Relaxed structures: AgZn2AlSe4

In AgZn2AlSe4, one Se atom in 16 was replaced by As, Br or Sb. All runs used one cell of 32 atoms, in which the atoms and the lattice relaxed.

AgZn2AlSe4 (I-42m), relaxed in SG4 (VASP):
{"group": "I-42m", "cell": {"a": 5.762, "c": 11.171}, "sites": [["Ag", "2a", 0, 0, 0], ["Al", "2b", 0, 0, 0.5], ["Se", "8i", 0.2358, 0.2358, 0.3718], ["Zn", "4d", 0, 0.5, 0.25]]}

As substituting for Se in AgZn2AlSe4 (I-42m), 1 in 16, relaxed in r2SCAN (our DFT code):
32
Lattice="5.7651 -5.7651 -0.0469 5.8251 5.8251 0 -0.0157 5.8408 11.293" pbc="T T T"
Al 2.885 -2.885 -0.023
Al 2.916 2.909 0.016
Ag 5.815 5.836 0.042
Se 4.246 -1.519 1.395
Se 7.344 1.579 1.395
Se 1.567 1.55 1.455
Se 4.276 4.258 1.455
Zn 5.792 -2.853 2.758
Zn 8.678 0.033 2.758
Zn 2.874 -0.048 2.865
Zn 5.873 2.951 2.865
Se 4.438 1.388 4.127
Se 10.258 1.393 4.116
Se 7.133 -1.308 4.153
As 7.157 4.494 4.193
Al 5.767 0.058 5.573
Ag 2.934 2.891 5.636
Ag 8.7 2.95 5.562
Al 5.829 5.821 5.707
Se 7.092 1.446 7.026
Se 10.205 4.558 7.026
Se 4.388 4.519 7.109
Se 7.131 7.262 7.109
Zn 5.75 2.977 8.446
Zn 8.673 5.9 8.446
Zn 2.867 5.87 8.485
Zn 5.781 8.783 8.485
Se 4.214 1.611 9.804
Se 1.503 4.322 9.838
Se 7.329 4.321 9.786
Se 4.235 7.415 9.831
Ag 5.794 5.856 11.253

As substituting for Se in AgZn2AlSe4 (I-42m), 1 in 16, relaxed in PBEsol (our DFT code):
32
Lattice="5.7063 -5.7063 -0.0379 5.7698 5.7698 0 -0.0046 5.7745 11.2892" pbc="T T T"
Ag 11.463 0.077 0
Al 2.885 2.885 0.015
Al 8.626 2.914 -0.014
Se 4.225 -1.482 1.398
Se 7.252 1.544 1.398
Se 1.535 1.515 1.452
Se 4.255 4.234 1.452
Zn 5.732 -2.826 2.77
Zn 8.595 0.038 2.77
Zn 2.848 -0.044 2.863
Zn 5.814 2.922 2.863
Se 4.377 1.392 4.135
Se 10.139 1.401 4.129
Se 7.082 -1.312 4.161
As 7.119 4.421 4.191
Al 5.713 0.057 5.582
Ag 2.903 2.867 5.639
Ag 8.625 2.914 5.581
Al 5.785 5.754 5.697
Se 7.05 1.442 7.035
Se 10.098 4.49 7.035
Se 4.335 4.452 7.102
Se 7.088 7.205 7.102
Zn 5.701 2.943 8.444
Zn 8.597 5.839 8.444
Zn 2.846 5.804 8.484
Zn 5.736 8.694 8.484
Se 4.198 1.571 9.808
Se 1.481 4.289 9.844
Se 7.248 4.292 9.788
Se 4.222 7.318 9.83
Ag 5.747 5.793 11.249

Br substituting for Se in AgZn2AlSe4 (I-42m), 1 in 16, relaxed in r2SCAN (our DFT code):
32
Lattice="5.8526 -5.8526 -0.016 5.8828 5.8828 0 -0.0005 5.8833 11.2634" pbc="T T T"
Ag 5.862 0.021 0.004
Se 4.31 -1.594 1.424
Se 1.575 1.575 1.422
Se 7.477 1.573 1.424
Se 4.308 4.308 1.422
Zn 3.116 0.132 2.647
Zn 5.751 2.767 2.647
Zn 5.898 -2.913 2.805
Zn 8.795 -0.015 2.805
Se 10.399 1.367 4.117
Se 7.214 -1.332 4.168
Se 4.48 1.403 4.223
Br 7.198 4.567 4.231
Al 5.868 0.014 5.628
Ag 2.903 2.98 5.655
Al 5.802 5.963 5.727
Ag 8.988 2.777 5.788
Se 7.194 1.407 7.068
Se 4.48 4.534 7.09
Se 10.359 4.572 7.068
Se 7.231 7.286 7.09
Zn 5.851 2.974 8.461
Zn 2.916 5.909 8.466
Zn 8.792 5.914 8.461
Zn 5.857 8.85 8.466
Se 4.284 1.599 9.801
Se 1.553 4.33 9.807
Se 7.418 4.347 9.8
Se 4.299 7.466 9.813
Ag 5.848 0.035 11.239
Al 2.918 2.964 11.225
Al 8.784 2.981 11.219

Br substituting for Se in AgZn2AlSe4 (I-42m), 1 in 16, relaxed in PBEsol (our DFT code):
32
Lattice="5.7877 -5.7877 -0.0168 5.8152 5.8152 0 -0.0025 5.8177 11.278" pbc="T T T"
Ag 5.792 0.023 0.01
Se 4.281 -1.56 1.42
Se 1.539 1.533 1.423
Se 7.375 1.534 1.42
Se 4.282 4.277 1.423
Zn 3.067 0.115 2.673
Zn 5.7 2.748 2.673
Zn 5.835 -2.882 2.802
Zn 8.697 -0.019 2.802
Se 10.261 1.37 4.118
Se 7.152 -1.337 4.173
Se 4.411 1.404 4.235
Br 7.135 4.496 4.224
Al 5.803 0.012 5.636
Ag 2.869 2.946 5.657
Al 5.73 5.9 5.737
Ag 8.876 2.755 5.767
Se 7.132 1.412 7.074
Se 4.407 4.461 7.098
Se 10.219 4.499 7.074
Se 7.17 7.223 7.098
Zn 5.788 2.941 8.474
Zn 2.882 5.844 8.473
Zn 8.689 5.843 8.474
Zn 5.787 8.748 8.473
Se 4.254 1.561 9.816
Se 1.514 4.302 9.819
Se 7.313 4.318 9.823
Se 4.268 7.362 9.828
Al 2.883 2.932 11.236
Al 8.687 2.944 11.237
Ag 5.782 0.033 11.253

Br substituting for Se in AgZn2AlSe4 (I-42m), 1 in 16, relaxed in SG4 (VASP):
32
Lattice="5.7952 -5.7952 -0.0174 5.8224 5.8224 0 -0.0033 5.8257 11.2453" pbc="T T T"
Ag 5.796 0.027 0.015
Se 4.282 -1.564 1.413
Se 1.543 1.535 1.413
Se 7.386 1.54 1.413
Se 4.288 4.279 1.413
Zn 3.071 0.116 2.667
Zn 5.706 2.751 2.667
Zn 5.846 -2.883 2.786
Zn 8.705 -0.024 2.786
Se 10.283 1.362 4.092
Se 7.157 -1.334 4.161
Se 4.415 1.408 4.23
Br 7.144 4.5 4.219
Al 5.809 0.013 5.619
Ag 2.867 2.955 5.645
Al 5.739 5.906 5.714
Ag 8.923 2.721 5.777
Se 7.133 1.415 7.053
Se 4.413 4.472 7.074
Se 10.229 4.512 7.053
Se 7.172 7.232 7.074
Zn 2.883 5.856 8.445
Zn 5.788 8.762 8.445
Zn 5.791 2.952 8.452
Zn 8.692 5.853 8.452
Se 4.255 1.567 9.787
Se 1.516 4.306 9.787
Se 7.321 4.323 9.801
Se 4.271 7.374 9.8
Ag 5.789 0.034 11.213
Al 2.884 2.939 11.2
Al 8.699 2.946 11.204

Sb substituting for Se in AgZn2AlSe4 (I-42m), 1 in 16, spin-polarized, relaxed in r2SCAN (our DFT code):
32
Lattice="5.7842 -5.7842 -0.0697 5.8631 5.8631 0 -0.0285 5.8916 11.3589" pbc="T T T"
Ag 11.62 0.107 0.01
Se 4.306 -1.534 1.345
Se 7.397 1.557 1.345
Se 1.584 1.589 1.439
Se 4.274 4.279 1.439
Zn 5.831 -2.849 2.755
Zn 2.977 0.007 2.776
Zn 8.712 0.032 2.755
Zn 5.856 2.886 2.776
Se 4.456 1.407 4.142
Se 10.311 1.415 4.101
Se 7.156 -1.293 4.161
Sb 7.236 4.49 4.22
Al 5.79 0.074 5.59
Ag 2.951 2.912 5.66
Ag 8.858 2.868 5.706
Al 5.794 5.932 5.83
Se 7.09 1.468 7.07
Se 10.258 4.636 7.07
Se 4.344 4.585 7.176
Se 7.141 7.382 7.176
Zn 5.74 3.026 8.47
Zn 8.7 5.986 8.47
Zn 2.835 5.925 8.578
Zn 5.801 8.891 8.578
Se 4.215 1.648 9.838
Se 7.346 4.38 9.772
Se 1.484 4.379 9.944
Se 4.231 7.495 9.884
Ag 5.817 5.909 11.248
Al 2.876 2.987 11.32
Al 8.668 3.059 11.272

Sb substituting for Se in AgZn2AlSe4 (I-42m), 1 in 16, spin-polarized, relaxed in PBEsol (our DFT code):
32
Lattice="5.7257 -5.7257 -0.0633 5.7998 5.7998 0 -0.0239 5.8237 11.3643" pbc="T T T"
Ag 11.492 0.108 0.009
Se 4.282 -1.5 1.349
Se 7.3 1.518 1.349
Se 1.549 1.551 1.44
Se 4.249 4.251 1.44
Zn 5.77 -2.825 2.766
Zn 2.949 0.009 2.772
Zn 8.625 0.03 2.766
Zn 5.791 2.851 2.772
Se 10.19 1.41 4.112
Se 7.099 -1.299 4.168
Se 4.386 1.414 4.158
Sb 7.183 4.417 4.227
Al 5.73 0.07 5.599
Ag 8.775 2.825 5.717
Ag 2.909 2.891 5.667
Al 5.74 5.86 5.83
Se 7.041 1.46 7.08
Se 10.14 4.559 7.08
Se 4.283 4.51 7.176
Se 7.09 7.317 7.176
Zn 5.685 2.986 8.472
Zn 8.613 5.915 8.472
Zn 2.808 5.854 8.584
Zn 5.746 8.792 8.584
Se 4.192 1.608 9.849
Se 7.258 4.342 9.781
Se 4.209 7.39 9.893
Se 1.454 4.346 9.96
Al 2.851 2.949 11.331
Al 8.581 3.019 11.284
Ag 5.762 5.838 11.253
